Relaxed structures: ScBr2I

Sheets with different numbers of (001) layers were taken from layered ScBr2I, stacked as in the bulk. Indices refer to the conventional cell of the ordered crystal (C2/m). Each sheet stands free in vacuum, and its atoms and in-plane lattice relaxed.

A sheet of ScBr2I (C2/m), 1 layer, relaxed in HSE06+D3 (VASP):
8
Lattice="6.9991 -0.0243 0 -3.2639 5.9434 0 0 0 16.4108" pbc="T T F"
I -0.491 0.894 6.501
Br 2.827 2.941 6.688
Br -0.264 5.112 6.688
Sc 1.831 1.006 8.205
Sc 1.904 4.914 8.205
Br 3.999 0.808 9.723
Br 0.908 2.978 9.723
I -2.773 5.049 9.91

A sheet of ScBr2I (C2/m), 1 layer, relaxed in rVV10 (our DFT code):
8
Lattice="6.9686 -0.0213 0 -3.2472 5.913 0 0 0 16.4108" pbc="T T F"
I -0.522 0.95 6.491
Br 2.867 2.927 6.671
Br -0.287 5.044 6.671
Sc 1.819 0.999 8.205
Sc 1.902 4.893 8.205
Br 4.008 0.848 9.74
Br 0.855 2.965 9.74
I -2.725 4.963 9.92

A sheet of ScBr2I (C2/m), 1 layer, relaxed in r2SCAN+D3(BJ) (our DFT code):
8
Lattice="6.9537 -0.021 0 -3.2401 5.9001 0 0 0 16.4108" pbc="T T F"
I -0.507 0.923 6.503
Br 2.839 2.92 6.69
Br -0.274 5.05 6.69
Sc 1.817 0.998 8.205
Sc 1.897 4.881 8.205
Br 3.987 0.829 9.721
Br 0.875 2.959 9.721
I -2.733 4.978 9.908

A sheet of ScBr2I (C2/m), 2 layers, relaxed in HSE06+D3 (VASP):
16
Lattice="7.0024 -0.0198 0 -3.2616 5.9393 0 0 0 22.8517" pbc="T T F"
I -0.486 0.886 6.365
Br 2.837 2.93 6.548
Br -0.254 5.098 6.548
Sc 1.838 0.995 8.065
Sc 1.915 4.902 8.065
Br 4.004 0.793 9.584
Br 0.923 2.966 9.584
I -2.766 5.037 9.763
I -1.376 2.505 13.088
Br 2.118 0.79 13.268
Br 1.937 4.556 13.268
Sc 4.284 0.588 14.786
Sc 0.946 2.62 14.786
Br 3.114 2.424 16.303
Br 0.024 4.593 16.303
I -0.394 0.717 16.486

A sheet of ScBr2I (C2/m), 2 layers, relaxed in rVV10 (our DFT code):
16
Lattice="6.9756 -0.012 0 -3.2426 5.9046 0 0 0 22.8517" pbc="T T F"
I -0.523 0.952 6.481
Br 2.88 2.921 6.656
Br -0.277 5.03 6.656
Sc 1.824 0.995 8.188
Sc 1.914 4.887 8.188
Br 4.009 0.838 9.73
Br 0.875 2.96 9.73
I -2.723 4.959 9.905
I -1.394 2.539 12.947
Br 2.092 0.744 13.121
Br 1.983 4.526 13.121
Sc 4.276 0.586 14.663
Sc 0.944 2.599 14.663
Br 3.135 2.456 16.196
Br -0.022 4.565 16.196
I -0.352 0.642 16.371

A sheet of ScBr2I (C2/m), 2 layers, relaxed in r2SCAN+D3(BJ) (our DFT code):
16
Lattice="6.9567 -0.0126 0 -3.2343 5.8896 0 0 0 22.8517" pbc="T T F"
I -0.506 0.922 6.466
Br 2.85 2.911 6.647
Br -0.263 5.035 6.647
Sc 1.822 0.992 8.162
Sc 1.908 4.872 8.162
Br 3.987 0.817 9.682
Br 0.893 2.951 9.682
I -2.727 4.966 9.859
I -1.38 2.514 12.993
Br 2.096 0.76 13.169
Br 1.956 4.516 13.169
Sc 4.262 0.585 14.69
Sc 0.941 2.595 14.69
Br 3.113 2.432 16.204
Br 0 4.555 16.204
I -0.366 0.667 16.386
